Relaxed crystal structures

YbNi (Pnma), relaxed in r2SCAN:
{"group": "Pnma", "cell": {"a": 7.305, "b": 3.94, "c": 5.469}, "sites": [["Yb", "4c", 0.1786, 0.25, 0.1206], ["Ni", "4c", 0.0295, 0.25, 0.6087]]}

Yb2NiH (Cmcm), relaxed in r2SCAN:
{"group": "Cmcm", "cell": {"a": 3.864, "b": 19.664, "c": 3.888}, "sites": [["Yb", "4c", 0, 0.4284, 0.25], ["Yb", "4c", 0, 0.1937, 0.25], ["Ni", "4c", 0, 0.0373, 0.25], ["H", "4c", 0, 0.7508, 0.25]]}

Yb2NiCu (Amm2), relaxed in r2SCAN:
{"group": "Amm2", "cell": {"a": 4.053, "b": 3.905, "c": 10.346}, "sites": [["Yb", "2a", 0, 0, 0.14], ["Yb", "2b", 0.5, 0, 0.8562], ["Ni", "2a", 0, 0, 0.4321], ["Cu", "2b", 0.5, 0, 0.5617]]}

Yb2NiGe (Amm2), relaxed in PBE:
{"group": "Amm2", "cell": {"a": 4.098, "b": 4.212, "c": 10.251}, "sites": [["Yb", "2a", 0, 0, 0.14], ["Yb", "2b", 0.5, 0, 0.8539], ["Ni", "2a", 0, 0, 0.4332], ["Ge", "2b", 0.5, 0, 0.5575]]}

Yb2NiPb (Amm2), relaxed in PBE:
{"group": "Amm2", "cell": {"a": 3.878, "b": 4.596, "c": 11.515}, "sites": [["Yb", "2a", 0, 0, 0.138], ["Yb", "2b", 0.5, 0, 0.8355], ["Ni", "2a", 0, 0, 0.3812], ["Pb", "2b", 0.5, 0, 0.5402]]}

Yb2NiSi (Amm2), relaxed in PBE:
{"group": "Amm2", "cell": {"a": 4.008, "b": 4.268, "c": 10.095}, "sites": [["Yb", "2a", 0, 0, 0.14], ["Yb", "2b", 0.5, 0, 0.8526], ["Ni", "2a", 0, 0, 0.4384], ["Si", "2b", 0.5, 0, 0.5524]]}

Yb2NiSi (R3m), relaxed in PBE:
{"group": "R3m", "cell": {"a": 4.011, "c": 21.261}, "sites": [["Yb", "3a", 0, 0, 0.093], ["Yb", "3a", 0, 0, 0.9182], ["Ni", "3a", 0, 0, 0.3387], ["Si", "3a", 0, 0, 0.6724]]}

Yb3Ni2Si2 (R-3m), relaxed in r2SCAN:
{"group": "R-3m", "cell": {"a": 3.969, "c": 33.166}, "sites": [["Yb", "3a", 0, 0, 0], ["Yb", "6c", 0, 0, 0.115], ["Ni", "6c", 0, 0, 0.3938], ["Si", "6c", 0, 0, 0.2737]]}

YbNiH (Cmcm), relaxed in PBE:
{"group": "Cmcm", "cell": {"a": 3.779, "b": 11.209, "c": 4.012}, "sites": [["Yb", "4c", 0, 0.1475, 0.25], ["Ni", "4c", 0, 0.4536, 0.25], ["H", "4c", 0, 0.7599, 0.25]]}

Yb2NiSi (Amm2), relaxed in r2SCAN:
{"group": "Amm2", "cell": {"a": 4.021, "b": 4.256, "c": 9.915}, "sites": [["Yb", "2a", 0, 0, 0.14], ["Yb", "2b", 0.5, 0, 0.8522], ["Ni", "2a", 0, 0, 0.4403], ["Si", "2b", 0.5, 0, 0.5503]]}

Yb2NiGa (Amm2), relaxed in r2SCAN:
{"group": "Amm2", "cell": {"a": 4.098, "b": 4.091, "c": 10.483}, "sites": [["Yb", "2a", 0, 0, 0.14], ["Yb", "2b", 0.5, 0, 0.8526], ["Ni", "2a", 0, 0, 0.4348], ["Ga", "2b", 0.5, 0, 0.5564]]}
